Relaxed structures: R-3m NaYS2(0001) on Fm-3m PbSe(111)

8 cells of NaYS2(0001) on 6 of PbSe(111), with [1-210] along [11-2]; the film is strained by −4.9% and −4.9% in the plane and +3.6% along its normal. The learned potential PET-MAD placed the film on the substrate, for up to three pairs of terminations. DFT then relaxed up to 6 Å on each side of the interface, with the rest of the substrate held and the rest of the film rigid, and the same atoms of each slab alone.

The interface (24 Na, 42 Pb, 48 S, 42 Se and 24 Y atoms), relaxed in r2SCAN+rVV10:
180
Lattice="-6.5178 -3.763 0 6.5178 -11.2891 0 0 0 60.48" pbc="T T F"
Pb 2.068 -8.842 7.795
Pb -0.104 -5.079 7.795
Pb -2.277 -1.316 7.795
Se 4.255 -10.086 9.17
Se 2.083 -6.323 9.17
Se -0.09 -2.56 9.17
Se 2.237 -13.753 9.289
Se 0.064 -9.99 9.289
Se -2.109 -6.227 9.289
Pb 2.114 -11.316 10.969
Pb -0.058 -7.553 10.969
Pb -2.231 -3.79 10.969
Pb 4.334 -7.538 11.106
Pb 2.162 -3.776 11.106
Pb -0.011 -0.013 11.106
Se -0.051 -12.574 12.795
Se -2.224 -8.81 12.795
Se -4.397 -5.048 12.795
Se 4.399 -12.51 12.863
Se 2.226 -8.747 12.863
Se 0.054 -4.984 12.863
Pb 0 -10.035 14.605
Pb 4.345 -10.035 14.605
Pb -2.173 -6.272 14.605
Pb 2.173 -6.272 14.605
Pb -4.345 -2.509 14.605
Pb 0 -2.509 14.605
Se 2.173 -11.289 16.379
Se 0 -7.526 16.379
Se 4.345 -7.526 16.379
Se -2.173 -3.763 16.379
Se 2.173 -3.763 16.379
Se 0 0 16.379
Pb 0 -12.543 18.153
Pb -2.173 -8.78 18.153
Pb 2.173 -8.78 18.153
Pb -4.345 -5.017 18.153
Pb 0 -5.017 18.153
Pb -2.173 -1.254 18.153
Se 0 -10.035 19.927
Se 4.345 -10.035 19.927
Se -2.173 -6.272 19.927
Se 2.173 -6.272 19.927
Se -4.345 -2.509 19.927
Se 0 -2.509 19.927
Pb 2.173 -11.289 21.7
Pb 0 -7.526 21.7
Pb 4.345 -7.526 21.7
Pb -2.173 -3.763 21.7
Pb 2.173 -3.763 21.7
Pb 0 0 21.7
Se 0 -12.543 23.474
Se -2.173 -8.78 23.474
Se 2.173 -8.78 23.474
Se -4.345 -5.017 23.474
Se 0 -5.017 23.474
Se -2.173 -1.254 23.474
Pb 0 -10.035 25.248
Pb 4.345 -10.035 25.248
Pb -2.173 -6.272 25.248
Pb 2.173 -6.272 25.248
Pb -4.345 -2.509 25.248
Pb 0 -2.509 25.248
Se 2.198 -11.301 26.98
Se -0.06 -7.558 27.041
Se -2.16 -3.747 26.985
Se -0.022 -0.018 26.982
Se -2.164 -11.268 27.077
Se -4.324 -7.54 27.079
Pb 0.07 -12.556 28.733
Pb -2.202 -8.79 28.749
Pb 2.187 -8.824 28.815
Pb -4.311 -4.955 28.758
Pb -0.026 -4.986 28.842
Pb -2.088 -1.224 28.86
Se 4.42 -9.946 30.457
Se 0.129 -2.486 30.483
Se 0.043 -10.268 30.647
Se 2.021 -6.396 30.602
Se -2.348 -6.131 30.658
Se -4.272 -2.498 30.804
Pb -0.203 -7.649 31.947
Pb 2.511 -11.161 32.234
Pb -1.848 -3.516 32.319
Na 4.138 -7.239 32.391
Na 2.319 -4.193 32.352
Na -0.197 -13.221 32.511
Na -4.937 -4.97 32.609
S -2.659 -9.087 34.425
S 3.842 -9.143 34.439
S 0.544 -3.449 34.408
S 0.523 -11.031 34.481
S 0.626 -7.197 34.549
S -2.727 -5.357 34.472
S -2.699 -1.593 34.453
S -5.959 -3.46 34.55
Y -0.508 -9.104 36.04
Y -3.784 -7.245 36.046
Y 2.784 -7.225 36.047
Y -0.528 -5.339 36.044
Y -0.529 -12.883 36.111
Y 2.727 -10.991 36.067
Y -3.784 -3.469 36.089
Y -0.526 -1.59 36.059
S 1.667 -9.104 37.642
S -1.613 -7.227 37.634
S 1.653 -5.351 37.637
S 1.659 -12.871 37.678
S -1.594 -10.975 37.671
S 4.894 -11.01 37.669
S -4.871 -5.365 37.654
S -1.601 -3.47 37.659
Na 0.568 -10.994 39.465
Na -2.691 -9.113 39.465
Na 3.827 -9.113 39.465
Na 0.568 -7.231 39.465
Na -2.691 -5.349 39.465
Na -5.95 -3.468 39.465
Na 0.568 -3.468 39.465
Na -2.691 -1.586 39.465
S -0.518 -12.877 41.267
S 2.741 -10.995 41.267
S -0.518 -9.114 41.267
S -3.777 -7.232 41.267
S 2.741 -7.232 41.267
S -0.518 -5.351 41.267
S -3.777 -3.469 41.267
S -0.518 -1.588 41.267
Y 1.654 -12.876 42.861
Y -1.605 -10.994 42.861
Y 4.913 -10.994 42.861
Y 1.654 -9.113 42.861
Y -1.605 -7.231 42.861
Y -4.864 -5.35 42.861
Y 1.654 -5.35 42.861
Y -1.605 -3.468 42.861
S 0.567 -10.994 44.455
S -2.692 -9.113 44.455
S 3.826 -9.113 44.455
S 0.567 -7.231 44.455
S -2.692 -5.349 44.455
S -5.951 -3.468 44.455
S 0.567 -3.468 44.455
S -2.692 -1.586 44.455
Na -0.519 -12.876 46.256
Na 2.74 -10.994 46.256
Na -0.519 -9.113 46.256
Na -3.778 -7.231 46.256
Na 2.74 -7.231 46.256
Na -0.519 -5.349 46.256
Na -3.778 -3.468 46.256
Na -0.519 -1.586 46.256
S 1.663 -12.876 48.065
S -1.617 -10.995 48.053
S 4.901 -10.995 48.053
S 1.663 -9.113 48.065
S -1.617 -7.232 48.053
S -4.855 -5.35 48.065
S 1.663 -5.35 48.065
S -1.617 -3.469 48.053
Y 0.549 -10.996 49.642
Y 0.549 -7.233 49.642
Y -5.969 -3.47 49.642
Y 0.549 -3.47 49.642
Y -2.678 -9.115 49.656
Y 3.839 -9.115 49.656
Y -2.678 -5.352 49.656
Y -2.678 -1.589 49.656
S -0.539 -12.874 51.229
S -0.539 -9.111 51.229
S -0.539 -5.348 51.229
S -0.539 -1.585 51.229
S 2.756 -10.994 51.259
S -3.762 -7.231 51.259
S 2.756 -7.231 51.259
S -3.762 -3.468 51.259
Na 1.628 -12.877 52.679
Na 1.628 -9.114 52.679
Na -4.89 -5.35 52.679
Na 1.628 -5.35 52.679

The strained slab of R-3m NaYS2(0001) alone (24 Na, 48 S and 24 Y atoms), relaxed in r2SCAN+rVV10:
96
Lattice="-6.5178 -3.763 0 6.5178 -11.2891 0 0 0 33.6" pbc="T T F"
Na 1.81 -12.793 6.979
Na -1.607 -11.024 6.988
Na -4.829 -5.355 6.985
Na 1.513 -5.437 6.977
S 0.587 -10.979 8.411
S -2.717 -9.108 8.383
S 3.829 -9.138 8.44
S -2.661 -5.356 8.438
S 0.557 -3.471 8.409
S -5.929 -3.437 8.383
S 0.543 -7.286 8.459
S -2.62 -1.587 8.459
Y -0.517 -12.883 10.023
Y 2.77 -10.999 10.011
Y -0.522 -9.12 10.014
Y 2.727 -7.262 10.018
Y -3.762 -7.23 10.022
Y -0.52 -5.372 10.009
Y -3.734 -3.467 10.02
Y -0.503 -1.581 10.012
S 1.663 -12.877 11.602
S -1.604 -10.999 11.605
S 4.931 -10.999 11.616
S 1.645 -9.133 11.61
S -1.6 -7.244 11.614
S 1.66 -5.352 11.6
S -4.85 -5.347 11.603
S -1.573 -3.465 11.611
Na 0.576 -10.999 13.409
Na -2.683 -9.117 13.409
Na 3.835 -9.117 13.409
Na 0.576 -7.236 13.409
Na -2.683 -5.354 13.409
Na -5.941 -3.473 13.409
Na 0.576 -3.473 13.409
Na -2.683 -1.591 13.409
S -0.51 -12.882 15.211
S 2.749 -11 15.211
S -0.51 -9.119 15.211
S -3.768 -7.237 15.211
S 2.749 -7.237 15.211
S -0.51 -5.356 15.211
S -3.768 -3.474 15.211
S -0.51 -1.593 15.211
Y 1.663 -12.881 16.805
Y -1.596 -10.999 16.805
Y 4.922 -10.999 16.805
Y 1.663 -9.118 16.805
Y -1.596 -7.236 16.805
Y -4.855 -5.354 16.805
Y 1.663 -5.354 16.805
Y -1.596 -3.473 16.805
S 0.576 -10.999 18.399
S -2.683 -9.117 18.399
S 3.835 -9.117 18.399
S 0.576 -7.236 18.399
S -2.683 -5.354 18.399
S -5.942 -3.473 18.399
S 0.576 -3.473 18.399
S -2.683 -1.591 18.399
Na -0.51 -12.88 20.2
Na 2.749 -10.999 20.2
Na -0.51 -9.117 20.2
Na -3.769 -7.236 20.2
Na 2.749 -7.236 20.2
Na -0.51 -5.354 20.2
Na -3.769 -3.473 20.2
Na -0.51 -1.591 20.2
S 1.672 -12.88 22.009
S -1.608 -11 21.997
S 4.91 -11 21.997
S 1.672 -9.117 22.009
S -1.608 -7.237 21.997
S -4.846 -5.354 22.009
S 1.672 -5.354 22.009
S -1.608 -3.474 21.997
Y 0.558 -11.001 23.586
Y -2.67 -9.12 23.6
Y 3.848 -9.12 23.6
Y 0.558 -7.237 23.586
Y -2.67 -5.357 23.6
Y -5.96 -3.474 23.586
Y 0.558 -3.474 23.586
Y -2.67 -1.594 23.6
S -0.53 -12.879 25.173
S 2.764 -10.999 25.203
S -0.53 -9.116 25.173
S -3.753 -7.236 25.203
S 2.764 -7.236 25.203
S -0.53 -5.353 25.173
S -3.753 -3.473 25.203
S -0.53 -1.59 25.173
Na 1.637 -12.881 26.623
Na 1.637 -9.118 26.623
Na -4.881 -5.355 26.623
Na 1.637 -5.355 26.623
